Relaxed structures: Pm-3m NdHg(100) on Pm-3m BaZrO3(100)

5 cells of NdHg(100) on 4 of BaZrO3(100), with [02-1] along [010]; the film is strained by −1.3% and −1.3% in the plane and +2.2% along its normal. The learned potential PET-MAD placed the film on the substrate, for up to three pairs of terminations. DFT then relaxed up to 6 Å on each side of the interface, with the rest of the substrate held and the rest of the film rigid, and the same atoms of each slab alone.

The interface (20 Ba, 20 Hg, 20 Nd, 60 O and 20 Zr atoms), relaxed in r2SCAN+rVV10:
140
Lattice="8.3894 0 0 0 8.3894 0 0 0 50.4" pbc="T T F"
O 2.089 2.092 7.676
O 6.283 2.092 7.676
O 2.089 6.287 7.676
O 6.283 6.287 7.676
Ba 0.007 0.002 7.826
Ba 4.201 0.002 7.826
Ba 0.007 4.197 7.826
Ba 4.201 4.197 7.826
Zr 2.098 2.097 9.717
O 4.193 2.091 9.743
Zr 6.293 2.097 9.717
O 8.388 2.091 9.743
O 2.095 4.192 9.743
O 6.29 4.192 9.743
Zr 2.098 6.291 9.717
O 4.193 6.285 9.743
Zr 6.293 6.291 9.717
O 8.388 6.285 9.743
O 2.095 8.387 9.743
O 6.29 8.387 9.743
Ba 0 -0.001 11.891
Ba 4.195 -0.001 11.891
O 2.097 2.096 11.868
O 6.292 2.096 11.868
Ba 0 4.194 11.891
Ba 4.195 4.194 11.891
O 2.097 6.29 11.868
O 6.292 6.29 11.868
O 2.097 0 13.957
O 6.292 0 13.957
O 0 2.097 13.957
Zr 2.097 2.097 13.957
O 4.195 2.097 13.957
Zr 6.292 2.097 13.957
O 2.097 4.195 13.957
O 6.292 4.195 13.957
O 0 6.292 13.957
Zr 2.097 6.292 13.957
O 4.195 6.292 13.957
Zr 6.292 6.292 13.957
Ba 0 0 16.055
Ba 4.195 0 16.055
O 2.097 2.097 16.055
O 6.292 2.097 16.055
Ba 0 4.195 16.055
Ba 4.195 4.195 16.055
O 2.097 6.292 16.055
O 6.292 6.292 16.055
O 2.097 0 18.152
O 6.292 0 18.152
O 0 2.097 18.152
Zr 2.097 2.097 18.152
O 4.195 2.097 18.152
Zr 6.292 2.097 18.152
O 2.097 4.195 18.152
O 6.292 4.195 18.152
O 0 6.292 18.152
Zr 2.097 6.292 18.152
O 4.195 6.292 18.152
Zr 6.292 6.292 18.152
Ba 0 0 20.249
Ba 4.195 0 20.249
O 2.097 2.097 20.249
O 6.292 2.097 20.249
Ba 0 4.195 20.249
Ba 4.195 4.195 20.249
O 2.097 6.292 20.249
O 6.292 6.292 20.249
O 6.299 0 22.338
O 4.193 2.099 22.329
Zr 6.284 2.092 22.34
Zr 2.099 6.298 22.341
O 4.194 6.288 22.346
O 2.084 8.388 22.314
Zr 2.103 2.088 22.365
O 8.387 2.108 22.387
O 2.092 4.194 22.394
O 6.291 4.193 22.371
O 0 6.279 22.366
Zr 6.289 6.295 22.356
Ba 0.008 4.182 24.35
Ba 0.014 0.003 24.386
O 6.227 2.058 24.443
Ba 4.181 4.189 24.388
O 2.126 6.385 24.439
Ba 4.181 8.388 24.41
O 2.155 2.009 24.462
O 6.27 6.337 24.457
O 2.07 4.195 26.377
O 8.37 2.042 26.467
Zr 6.276 2.074 26.535
O 6.232 4.184 26.484
O 0.001 6.348 26.525
Zr 2.104 6.283 26.544
Zr 2.082 2.107 26.65
O 4.188 6.289 26.627
Zr 6.28 6.293 26.579
O 6.227 0 26.686
O 4.191 2.065 26.718
O 2.116 8.377 26.728
Nd 8.302 4.257 28.031
Nd 4.269 4.191 28.242
Nd 8.383 8.341 28.246
Nd 4.175 8.344 28.355
Hg 2.117 5.871 29.614
Hg 6.655 2.248 29.652
Hg 6.29 6.179 29.901
Nd 1.585 2.767 30.263
Hg 1.432 8.203 31.018
Hg 4.326 1.3 31.066
Nd 5.634 3.834 32.25
Nd 0.317 5.47 32.319
Nd 3.889 6.76 32.256
Nd 7.077 0.369 32.351
Nd 2.175 2.023 33.068
Hg 4.659 1.188 34.434
Hg 8.014 2.866 34.434
Hg 2.981 4.544 34.434
Hg 6.336 6.222 34.434
Hg 1.303 7.9 34.434
Nd 7.175 0.349 36.377
Nd 2.142 2.027 36.377
Nd 5.497 3.705 36.377
Nd 0.464 5.383 36.377
Nd 3.82 7.061 36.377
Hg 4.664 1.191 38.436
Hg 8.02 2.869 38.436
Hg 2.986 4.547 38.436
Hg 6.342 6.225 38.436
Hg 1.308 7.903 38.436
Nd 7.178 0.341 40.463
Nd 2.145 2.019 40.463
Nd 5.501 3.697 40.463
Nd 0.467 5.375 40.463
Nd 3.823 7.053 40.463
Hg 4.661 1.181 42.343
Hg 8.017 2.859 42.343
Hg 2.983 4.537 42.343
Hg 6.339 6.215 42.343
Hg 1.305 7.892 42.343

The strained slab of Pm-3m NdHg(100) alone (20 Hg and 20 Nd atoms), relaxed in r2SCAN+rVV10:
40
Lattice="8.3894 0 0 0 8.3894 0 0 0 28" pbc="T T F"
Nd 7.112 0.302 7.551
Nd 2.079 1.98 7.551
Nd 5.434 3.657 7.551
Nd 0.401 5.335 7.551
Nd 3.757 7.013 7.551
Hg 4.595 1.141 9.233
Hg 7.951 2.819 9.233
Hg 2.917 4.497 9.233
Hg 6.273 6.175 9.233
Hg 1.239 7.853 9.233
Nd 7.111 0.303 11.196
Nd 2.078 1.981 11.196
Nd 5.434 3.659 11.196
Nd 0.4 5.337 11.196
Nd 3.756 7.014 11.196
Hg 4.595 1.142 13.074
Hg 7.95 2.82 13.074
Hg 2.917 4.498 13.074
Hg 6.273 6.176 13.074
Hg 1.239 7.854 13.074
Nd 7.112 0.303 15.017
Nd 2.078 1.981 15.017
Nd 5.434 3.659 15.017
Nd 0.4 5.337 15.017
Nd 3.756 7.015 15.017
Hg 4.6 1.145 17.077
Hg 7.956 2.823 17.077
Hg 2.922 4.501 17.077
Hg 6.278 6.179 17.077
Hg 1.244 7.857 17.077
Nd 7.115 0.295 19.103
Nd 2.081 1.973 19.103
Nd 5.437 3.651 19.103
Nd 0.403 5.329 19.103
Nd 3.759 7.007 19.103
Hg 4.597 1.135 20.983
Hg 7.953 2.813 20.983
Hg 2.919 4.49 20.983
Hg 6.275 6.168 20.983
Hg 1.241 7.846 20.983

The interface (20 Ba, 20 Hg, 20 Nd, 60 O and 20 Zr atoms), relaxed in r2SCAN+rVV10:
140
Lattice="8.3894 0 0 0 8.3894 0 0 0 50.4" pbc="T T F"
O 0.002 2.095 7.397
Zr 2.095 2.093 7.425
O 4.197 2.095 7.397
Zr 6.29 2.093 7.425
O 2.101 4.192 7.399
O 6.295 4.192 7.399
O 0.002 6.289 7.397
Zr 2.095 6.288 7.425
O 4.197 6.289 7.397
Zr 6.29 6.288 7.425
O 2.101 8.387 7.399
O 6.295 8.387 7.399
Ba 4.193 4.192 9.332
Ba 8.387 4.192 9.332
Ba 4.193 8.387 9.332
Ba 8.387 8.387 9.332
O 2.1 2.096 9.408
O 6.294 2.096 9.408
O 2.1 6.29 9.408
O 6.294 6.29 9.408
O 0.001 2.095 11.519
Zr 2.095 2.096 11.528
O 4.196 2.095 11.519
Zr 6.29 2.096 11.528
O 2.1 4.194 11.52
O 6.295 4.194 11.52
O 0.001 6.289 11.519
Zr 2.095 6.291 11.528
O 4.196 6.289 11.519
Zr 6.29 6.291 11.528
O 2.1 8.388 11.52
O 6.295 8.388 11.52
Ba 0 0 13.603
Ba 4.195 0 13.603
O 2.097 2.097 13.603
O 6.292 2.097 13.603
Ba 0 4.195 13.603
Ba 4.195 4.195 13.603
O 2.097 6.292 13.603
O 6.292 6.292 13.603
O 2.097 0 15.7
O 6.292 0 15.7
O 0 2.097 15.7
Zr 2.097 2.097 15.7
O 4.195 2.097 15.7
Zr 6.292 2.097 15.7
O 2.097 4.195 15.7
O 6.292 4.195 15.7
O 0 6.292 15.7
Zr 2.097 6.292 15.7
O 4.195 6.292 15.7
Zr 6.292 6.292 15.7
Ba 0 0 17.798
Ba 4.195 0 17.798
O 2.097 2.097 17.798
O 6.292 2.097 17.798
Ba 0 4.195 17.798
Ba 4.195 4.195 17.798
O 2.097 6.292 17.798
O 6.292 6.292 17.798
O 2.097 0 19.895
O 6.292 0 19.895
O 0 2.097 19.895
Zr 2.097 2.097 19.895
O 4.195 2.097 19.895
Zr 6.292 2.097 19.895
O 2.097 4.195 19.895
O 6.292 4.195 19.895
O 0 6.292 19.895
Zr 2.097 6.292 19.895
O 4.195 6.292 19.895
Zr 6.292 6.292 19.895
Ba 4.197 0.003 21.97
O 2.103 2.092 21.988
O 6.292 2.096 21.996
Ba 0 4.2 21.97
Ba 4.201 4.195 21.97
O 2.089 6.293 21.983
O 6.301 6.302 21.993
Ba 0.005 8.388 21.971
O 2.119 0.001 24.068
O 6.293 0.007 24.095
O 0.006 2.108 24.071
Zr 2.1 2.102 24.096
O 4.203 2.107 24.088
Zr 6.307 2.097 24.111
O 2.111 4.192 24.058
O 6.296 4.202 24.077
O 0.001 6.288 24.087
Zr 2.109 6.29 24.098
O 4.202 6.288 24.051
Zr 6.294 6.305 24.106
Ba 4.163 0.019 26.025
Ba 0.002 4.226 26.012
Ba 4.222 4.187 26.001
Ba 0.069 8.369 26.053
O 2.093 2.096 26.206
O 6.307 2.14 26.229
O 2.125 6.262 26.18
O 6.24 6.288 26.223
Nd 6.378 2.144 28.593
Nd 2.174 2.313 28.567
Nd 2.285 5.998 28.569
Nd 6.123 6.425 28.572
Hg 8.198 4.611 29.703
Hg 3.761 8.342 29.738
Nd 0.392 7.991 30.091
Hg 4.367 4.18 30.204
Hg 5.974 0.899 31.337
Hg 0.586 2.391 31.298
Nd 4.691 6.684 32.495
Nd 1.531 5.138 32.615
Nd 3.289 1.772 32.665
Nd 6.527 3.741 32.679
Nd 8.214 0.061 33.169
Hg 5.727 0.957 34.661
Hg 0.694 2.635 34.661
Hg 4.049 4.313 34.661
Hg 7.405 5.991 34.661
Hg 2.372 7.668 34.661
Nd 8.244 0.118 36.604
Nd 3.211 1.796 36.604
Nd 6.566 3.474 36.604
Nd 1.533 5.152 36.604
Nd 4.888 6.83 36.604
Hg 5.733 0.96 38.663
Hg 0.699 2.638 38.663
Hg 4.055 4.316 38.663
Hg 7.411 5.994 38.663
Hg 2.377 7.671 38.663
Nd 8.247 0.11 40.689
Nd 3.214 1.788 40.689
Nd 6.569 3.466 40.689
Nd 1.536 5.144 40.689
Nd 4.891 6.822 40.689
Hg 5.73 0.95 42.569
Hg 0.696 2.627 42.569
Hg 4.052 4.305 42.569
Hg 7.408 5.983 42.569
Hg 2.374 7.661 42.569
